Relaxed structures: Pm-3m NdHg(110) on F-43m AlSb(110)

4 cells of NdHg(110) on 3 of AlSb(110), with [001] along [1-1-2]; the film is strained by −0.7% and −0.7% in the plane and +0.8% along its normal. The learned potential PET-MAD placed the film on the substrate, for up to three pairs of terminations. DFT then relaxed up to 6 Å on each side of the interface, with the rest of the substrate held and the rest of the film rigid, and the same atoms of each slab alone.

The strained slab of Pm-3m NdHg(110) alone (20 Hg and 20 Nd atoms), relaxed in r2SCAN+rVV10:
40
Lattice="4.3594 6.1652 0 -8.7189 6.1652 0 0 0 25.6" pbc="T T F"
Nd -0.186 3.798 7.419
Nd -2.364 9.963 7.419
Hg -3.466 3.814 7.489
Hg -7.836 6.885 7.491
Nd -4.578 6.901 7.47
Hg -1.296 6.885 7.492
Nd 1.96 6.902 7.47
Hg -5.646 9.979 7.489
Hg -1.264 2.335 10.002
Hg -5.706 5.3 10.007
Hg 0.833 5.301 10.007
Hg -3.444 8.5 10.002
Nd -2.438 5.388 10.083
Nd -6.722 8.418 10.12
Nd -0.183 8.418 10.121
Nd -4.618 11.553 10.081
Hg -3.5 3.827 12.773
Nd -0.231 3.827 12.773
Hg -7.86 6.909 12.773
Nd -4.59 6.909 12.773
Hg -1.321 6.909 12.773
Nd 1.949 6.909 12.773
Hg -5.68 9.992 12.773
Nd -2.41 9.992 12.773
Nd -2.397 5.362 15.497
Nd -6.756 8.445 15.497
Nd -0.217 8.445 15.497
Nd -4.577 11.528 15.497
Hg -1.302 2.283 15.836
Hg -5.661 5.366 15.836
Hg 0.878 5.366 15.836
Hg -3.482 8.448 15.836
Hg -3.485 3.822 18.233
Hg -7.844 6.905 18.233
Hg -1.305 6.905 18.233
Hg -5.664 9.988 18.233
Nd -0.214 3.824 18.535
Nd -4.574 6.907 18.535
Nd 1.966 6.907 18.535
Nd -2.394 9.989 18.535
